Relaxed structures: P21/m ZrSe3(001) on R-3m CdCN2(11-20)

3 cells of ZrSe3(001) on 2 of CdCN2(11-20), with [100] along [1-10-1]; the film is strained by +1.4% and −4.0% in the plane and +1.4% along its normal. The learned potential PET-MAD placed the film on the substrate, for up to three pairs of terminations. DFT then relaxed up to 6 Å on each side of the interface, with the rest of the substrate held and the rest of the film rigid, and the same atoms of each slab alone.

The interface (22 C, 22 Cd, 44 N, 54 Se and 18 Zr atoms), relaxed in r2SCAN+rVV10:
160
Lattice="5.2726 0 0 0.5382 11.2854 0 0 0 60.48" pbc="T T F"
N 0.442 2.125 7.313
C 1.457 2.818 7.302
N 2.471 3.514 7.312
N 3.347 7.767 7.313
C 4.363 8.461 7.302
N 5.377 9.156 7.312
Cd 2.912 5.641 7.513
Cd 0.545 11.284 7.513
Cd 4.093 2.823 8.932
Cd 1.725 8.466 8.932
C 2.644 0.001 9.116
N 3.726 0.571 9.127
N 4.466 5.076 9.133
C 0.277 5.644 9.116
N 1.359 6.213 9.127
N 2.099 10.719 9.133
N 0.326 2.33 10.804
C 1.452 2.821 10.809
N 2.578 3.315 10.804
N 3.232 7.972 10.804
C 4.358 8.464 10.809
N 5.483 8.958 10.804
Cd 0.002 0.001 10.86
Cd 2.908 5.643 10.86
C 2.636 0 12.575
N 3.77 0.476 12.575
Cd 4.089 2.821 12.575
N 4.407 5.167 12.575
C 0.269 5.643 12.575
N 1.403 6.119 12.575
Cd 1.722 8.464 12.575
N 2.04 10.81 12.575
Cd 0 0 14.341
N 0.319 2.346 14.341
C 1.453 2.821 14.341
N 2.587 3.297 14.341
Cd 2.905 5.643 14.341
N 3.224 7.988 14.341
C 4.358 8.464 14.341
N 5.492 8.94 14.341
C 2.636 0 16.108
N 3.77 0.476 16.108
Cd 4.089 2.821 16.108
N 4.407 5.167 16.108
C 0.269 5.643 16.108
N 1.403 6.119 16.108
Cd 1.722 8.464 16.108
N 2.04 10.81 16.108
Cd 0 0 17.874
N 0.319 2.346 17.874
C 1.453 2.821 17.874
N 2.587 3.297 17.874
Cd 2.905 5.643 17.874
N 3.224 7.988 17.874
C 4.358 8.464 17.874
N 5.492 8.94 17.874
C 2.636 0 19.641
N 3.77 0.476 19.641
Cd 4.089 2.821 19.641
N 4.407 5.167 19.641
C 0.269 5.643 19.641
N 1.403 6.119 19.641
Cd 1.722 8.464 19.641
N 2.04 10.81 19.641
Cd 0.002 0.001 21.372
N 0.322 2.337 21.397
C 1.454 2.818 21.391
N 2.583 3.299 21.392
Cd 2.907 5.643 21.365
N 3.232 7.986 21.388
C 4.361 8.468 21.391
N 5.492 8.951 21.4
C 2.642 0.001 23.136
N 3.755 0.514 23.14
N 4.439 5.12 23.107
C 0.273 5.645 23.107
N 1.38 6.169 23.108
N 2.068 10.773 23.131
Cd 4.101 2.818 23.214
Cd 1.722 8.471 23.212
Cd 0.01 -0.001 24.799
N 0.44 2.157 24.832
C 1.463 2.832 24.818
N 2.49 3.509 24.79
Cd 2.909 5.648 24.761
N 3.338 7.785 24.786
C 4.368 8.457 24.821
N 5.395 9.125 24.842
Se 4.434 3.802 27.669
Se 1.482 7.346 27.667
Se 4.123 0.033 27.792
Se 1.769 11.123 27.757
Se 4.415 7.525 27.942
Se 1.502 3.626 27.953
Zr 0.144 1.834 29.421
Zr 0.32 5.575 29.45
Zr 0.496 9.321 29.416
Se 2.779 1.813 30.446
Se 3.131 9.341 30.443
Se 2.956 5.577 30.456
Se 0.221 3.684 31.437
Se 0.419 7.47 31.434
Se 0.59 11.217 31.405
Zr 2.866 3.696 32.434
Zr 3.046 7.458 32.434
Zr 3.225 11.22 32.434
Se 1.617 1.743 34.111
Se 3.958 1.888 34.077
Se 1.796 5.505 34.111
Se 4.137 5.65 34.077
Se 1.976 9.266 34.111
Se 4.317 9.412 34.077
Se 5.27 0.017 37.353
Se 3.112 3.623 37.397
Se 5.45 3.778 37.353
Se 3.291 7.385 37.397
Se 5.629 7.54 37.353
Se 3.47 11.147 37.397
Zr 4.206 1.816 39.039
Zr 4.385 5.578 39.039
Zr 4.565 9.34 39.039
Se 1.57 1.816 40.038
Se 1.749 5.578 40.038
Se 1.928 9.34 40.038
Se 4.302 3.699 41.03
Se 4.481 7.461 41.03
Se 4.66 11.223 41.03
Zr 1.666 3.696 42.032
Zr 1.845 7.458 42.032
Zr 2.025 11.22 42.032
Se 0.416 1.743 43.709
Se 2.757 1.888 43.674
Se 0.596 5.505 43.709
Se 2.936 5.65 43.674
Se 0.775 9.266 43.709
Se 3.116 9.412 43.674
Se 4.07 0.017 46.95
Se 1.911 3.623 46.994
Se 4.249 3.778 46.95
Se 2.09 7.385 46.994
Se 4.428 7.54 46.95
Se 2.269 11.147 46.994
Zr 3.005 1.816 48.637
Zr 3.185 5.578 48.637
Zr 3.364 9.34 48.637
Se 0.368 1.82 49.652
Se 0.547 5.581 49.652
Se 0.726 9.343 49.652
Se 3.093 3.698 50.615
Se 3.273 7.46 50.615
Se 3.452 11.222 50.615
Zr 0.456 3.698 51.646
Zr 0.636 7.46 51.646
Zr 0.815 11.222 51.646
Se 1.531 1.749 53.285
Se 4.464 1.888 53.275
Se 1.71 5.511 53.285
Se 4.644 5.65 53.275
Se 1.889 9.272 53.285
Se 4.823 9.412 53.275

The strained slab of P21/m ZrSe3(001) alone (54 Se and 18 Zr atoms), relaxed in r2SCAN+rVV10:
72
Lattice="5.2726 0 0 0.5382 11.2854 0 0 0 40.32" pbc="T T F"
Se 4.152 0.031 7.43
Se 1.406 3.605 7.415
Se 4.328 3.793 7.434
Se 1.589 7.367 7.419
Se 4.51 7.554 7.431
Se 1.768 11.129 7.42
Zr 0.148 1.819 9.06
Zr 0.328 5.58 9.06
Zr 0.507 9.342 9.06
Se 2.784 1.819 10.077
Se 2.963 5.58 10.077
Se 3.143 9.342 10.077
Se 0.239 3.699 11.055
Se 0.418 7.46 11.055
Se 0.597 11.222 11.055
Zr 2.874 3.7 12.064
Zr 3.053 7.462 12.064
Zr 3.233 11.224 12.064
Se 1.624 1.746 13.741
Se 3.965 1.892 13.706
Se 1.804 5.508 13.741
Se 4.145 5.654 13.706
Se 1.983 9.27 13.741
Se 4.324 9.416 13.706
Se 0.005 0.02 16.982
Se 3.119 3.627 17.026
Se 0.185 3.782 16.982
Se 3.299 7.389 17.026
Se 0.364 7.544 16.982
Se 3.478 11.151 17.026
Zr 4.213 1.82 18.669
Zr 4.393 5.582 18.669
Zr 4.572 9.343 18.669
Se 1.577 1.82 19.667
Se 1.756 5.582 19.667
Se 1.936 9.344 19.667
Se 4.309 3.703 20.659
Se 4.489 7.464 20.659
Se 4.668 11.226 20.659
Zr 1.673 3.7 21.661
Zr 1.853 7.462 21.661
Zr 2.032 11.224 21.661
Se 0.424 1.746 23.338
Se 2.764 1.892 23.304
Se 0.603 5.508 23.338
Se 2.944 5.654 23.304
Se 0.782 9.27 23.338
Se 3.123 9.416 23.304
Se 4.077 0.02 26.58
Se 1.918 3.627 26.624
Se 4.256 3.782 26.58
Se 2.098 7.389 26.624
Se 4.436 7.544 26.58
Se 2.277 11.151 26.624
Zr 3.013 1.82 28.266
Zr 3.192 5.582 28.266
Zr 3.371 9.343 28.266
Se 0.375 1.823 29.281
Se 0.554 5.585 29.281
Se 0.734 9.347 29.281
Se 3.101 3.702 30.244
Se 3.28 7.464 30.244
Se 3.46 11.226 30.244
Zr 0.464 3.702 31.275
Zr 0.643 7.463 31.275
Zr 0.823 11.225 31.275
Se 1.538 1.752 32.914
Se 4.472 1.892 32.904
Se 1.717 5.514 32.914
Se 4.651 5.654 32.904
Se 1.897 9.276 32.914
Se 4.83 9.415 32.904
